Tetragonal Ag4CuAuBi2Te8 from first principles

Ag4CuAuBi2Te8 was modelled from Ag2CuVTe4 (Cmm2; itself a constructed crystal) by replacing 50% of the Cu by Au in an ordered pattern, then replacing V by Bi.

Method
r2SCAN: meta-GGA DFT (VASP), gave the structure
PBEsol: plane-wave DFT (VASP), relaxed for itself
PET-OMat-S: machine-learned potential, relaxed for itself

Computing times, on virtual CPUs of a shared Intel Xeon server
Method | k-points | One run
r2SCAN (VASP) | 5×5×5 | not given
r2SCAN (GPAW) | 5×5×5 | 32 min on 8 CPUs
PBEsol (VASP) | 5×5×5 | not given
LAK (VASP) | 5×5×5 | not given
MS-B86bl (VASP) | 5×5×5 | not given
HSE06 (VASP) | 3×3×3 | not given
PET-OMat-S | n/a | under 1 s on 1 CPU
One run is the wall time to compute the 16-atom cell from scratch, at fixed geometry with those k-points, plus any analysis of its bands, orbitals and charges, which differs between methods.

The density of states is a broadened average over interpolated bands, and can be 20% or more from the value at the Fermi level itself.

Properties
Formation energy (eV/atom): r2SCAN gives 0.018, PBEsol gives 0.030, PET-OMat-S gives −0.006
Volume per atom (Å³): r2SCAN gives 29.02, PBEsol gives 27.09, PET-OMat-S gives 28.81
Bulk modulus (GPa): PET-OMat-S gives 37
Density of states within 0.4 eV of E_F (states/eV per atom): r2SCAN gives 0.58, PBEsol gives 0.55

It has no band gap in r2SCAN.

Stability
At 0 K, PET-OMat-S finds no imaginary vibration at the zone centre.

Structure
The crystal is tetragonal (I-4m2). Its primitive cell in extended XYZ format, in Å:
16
Lattice="4.3681 -4.3681 6.0834 4.3681 4.3681 6.0834 -4.3681 4.3681 6.0834" pbc="T T T"
Bi 0 0 6.034
Bi 0 0 0.018
Au 0 0 3.026
Cu 0 0 9.109
Ag 2.232 2.136 12.151
Ag 2.136 2.232 6.068
Ag -2.136 2.232 6.068
Ag 6.505 2.136 12.151
Te -1.799 4.368 7.944
Te 2.372 0 7.885
Te 1.799 4.368 7.944
Te 1.996 4.368 13.969
Te 0 2.372 10.334
Te 0 2.569 4.192
Te 0 6.364 10.333
Te 4.368 1.799 10.275